Relaxed structures from a DFT study of B on In's site in InP (F-43m)

They can include metastable forms, forms that only their symmetry keeps from distorting, and reference structures, such as a clean host or a free molecule. Many lattices were held, and may come from another functional. Learned potentials proposed many of the starting structures, and made any amorphous part.

A supercell with the defect (1 B, 107 In and 108 P atoms), relaxed in r2SCAN:
216
Lattice="0 0 17.7201 0 17.7203 0 -17.7203 0 0" pbc="T T T"
In -11.815 0 0
In -5.906 0 0
In -2.843 2.843 0.007
In -8.861 2.95 0
In -11.854 5.866 0.005
In 0 5.906 0
In -14.771 8.86 0
In -8.86 8.86 0
In -2.95 8.86 0
In 0 11.814 0
In -5.866 11.854 0.005
In -8.86 14.771 0
In -14.876 14.876 0.006
B -17.718 17.718 0.003
P -16.52 1.201 1.2
P -1.201 16.52 1.201
P -10.338 1.477 1.477
P -4.424 1.472 1.471
P -13.363 4.357 1.451
P -7.378 4.425 1.473
P -1.472 4.424 1.471
P -16.244 7.382 1.477
P -10.355 7.366 1.465
P -4.425 7.378 1.473
P -13.296 10.343 1.473
P -1.477 10.338 1.477
P -7.366 10.355 1.465
P -16.249 13.297 1.471
P -10.343 13.296 1.473
P -4.357 13.363 1.451
P -13.297 16.249 1.472
P -7.382 16.244 1.477
In -2.844 0.008 2.844
In -0.008 2.844 2.844
In -17.714 14.876 2.845
In -14.876 17.714 2.845
In -8.86 0 2.95
In -11.837 2.944 2.943
In -14.777 5.883 2.943
In -8.862 5.901 2.947
In -11.819 8.858 2.947
In -5.901 8.862 2.947
In 0 8.86 2.949
In -8.858 11.819 2.947
In -2.944 11.837 2.943
In -5.883 14.777 2.943
In -5.899 2.951 2.95
In -2.951 5.899 2.95
In -14.77 11.821 2.95
In -11.821 14.77 2.95
P -13.363 1.451 4.358
P -7.378 1.473 4.425
P -1.471 1.471 4.425
P -16.27 4.357 4.357
P -10.349 4.419 4.419
P -4.429 4.429 4.429
P -13.301 7.371 4.419
P -7.383 7.383 4.423
P -1.473 7.378 4.425
P -16.247 10.343 4.424
P -10.337 10.337 4.423
P -4.419 10.349 4.419
P -13.291 13.291 4.429
P -7.371 13.301 4.419
P -1.452 13.363 4.357
P -16.249 16.249 4.424
P -10.343 16.247 4.425
P -4.357 16.27 4.357
In -11.854 0.005 5.866
In 0 -0.001 5.906
In -14.777 2.944 5.883
In -8.862 2.947 5.901
In -2.951 2.951 5.899
In -17.715 5.866 5.866
In -11.817 5.904 5.903
In -5.906 5.906 5.906
In -14.774 8.858 5.901
In -8.86 8.86 5.901
In -2.947 8.862 5.901
In -11.814 11.814 5.906
In -5.904 11.817 5.903
In -0.005 11.854 5.866
In -14.77 14.77 5.899
In -8.858 14.774 5.901
In -2.944 14.777 5.883
In -5.866 17.715 5.866
P -16.244 1.477 7.382
P -10.355 1.465 7.365
P -4.425 1.473 7.377
P -13.301 4.419 7.371
P -7.383 4.423 7.383
P -1.473 4.425 7.377
P -16.255 7.366 7.365
P -10.339 7.381 7.381
P -4.423 7.383 7.383
P -13.297 10.337 7.383
P -7.381 10.339 7.381
P -1.465 10.355 7.365
P -16.247 13.296 7.377
P -10.337 13.297 7.383
P -4.419 13.301 7.371
P -13.296 16.247 7.377
P -1.477 16.243 7.382
P -7.365 16.255 7.365
In -14.771 0 8.86
In -8.86 0 8.86
In -2.95 0 8.86
In -11.819 2.947 8.858
In -5.901 2.947 8.862
In 0 2.95 8.86
In -14.774 5.901 8.858
In -8.86 5.902 8.86
In -2.947 5.901 8.862
In -11.819 8.86 8.86
In -5.902 8.86 8.86
In 0 8.86 8.86
In -14.774 11.819 8.862
In -8.86 11.819 8.86
In -2.947 11.819 8.858
In -11.819 14.774 8.862
In -5.901 14.774 8.858
In 0 14.77 8.86
P -13.295 1.473 10.342
P -1.477 1.477 10.338
P -16.247 4.425 10.342
P -10.337 4.423 10.337
P -4.419 4.419 10.349
P -13.297 7.383 10.337
P -7.381 7.381 10.339
P -10.339 10.339 10.339
P -4.423 10.337 10.337
P -13.301 13.301 10.349
P -7.383 13.297 10.337
P -1.473 13.296 10.343
P -16.244 16.244 10.338
P -4.425 16.247 10.343
P -7.365 1.465 10.355
P -1.465 7.366 10.354
P -16.255 10.355 10.355
P -10.354 16.255 10.354
In 0 0 11.814
In -8.858 2.947 11.819
In -2.944 2.943 11.837
In -14.77 2.951 11.82
In -11.814 5.906 11.814
In -5.904 5.904 11.816
In -14.774 8.863 11.819
In -8.86 8.86 11.818
In -2.947 8.858 11.819
In -11.817 11.817 11.816
In -5.906 11.814 11.814
In -14.777 14.777 11.837
In -8.862 14.774 11.819
In -2.951 14.77 11.821
In -5.866 0.005 11.854
In -0.005 5.866 11.854
In -17.715 11.854 11.854
In -11.854 17.715 11.854
P -16.249 1.472 13.295
P -10.343 1.473 13.295
P -13.291 4.429 13.291
P -7.371 4.419 13.301
P -16.247 7.378 13.295
P -10.337 7.383 13.297
P -4.419 7.371 13.301
P -13.301 10.349 13.301
P -7.383 10.337 13.297
P -1.473 10.343 13.295
P -10.349 13.301 13.301
P -4.429 13.291 13.291
P -7.378 16.247 13.296
P -1.472 16.25 13.296
P -4.357 1.45 13.363
P -1.45 4.357 13.363
P -16.27 13.363 13.363
P -13.363 16.27 13.363
In -8.86 0 14.77
In -5.883 2.943 14.777
In -11.821 2.95 14.77
In -14.77 5.899 14.769
In -8.858 5.901 14.773
In -2.943 5.883 14.777
In -11.819 8.862 14.773
In -5.901 8.858 14.773
In 0 8.861 14.77
In -14.777 11.837 14.776
In -8.862 11.819 14.773
In -2.951 11.821 14.769
In -11.837 14.777 14.776
In -5.899 14.77 14.77
In -14.876 0.008 14.876
In -17.713 2.844 14.876
In -0.008 14.876 14.876
In -2.843 17.714 14.877
P -13.296 1.471 16.249
P -7.382 1.477 16.243
P -16.249 4.424 16.248
P -10.343 4.425 16.247
P -13.296 7.378 16.247
P -1.477 7.382 16.243
P -16.243 10.338 16.243
P -4.425 10.343 16.247
P -7.378 13.296 16.247
P -1.471 13.296 16.249
P -10.338 16.244 16.243
P -4.424 16.249 16.248
P -4.357 4.357 16.27
P -7.366 7.366 16.255
P -10.355 10.355 16.255
P -13.363 13.363 16.269
P -1.198 1.199 16.521
P -16.519 16.52 16.519
In -14.876 2.844 17.712
In -5.866 5.866 17.715
In -11.854 11.854 17.715
In -2.844 14.876 17.712
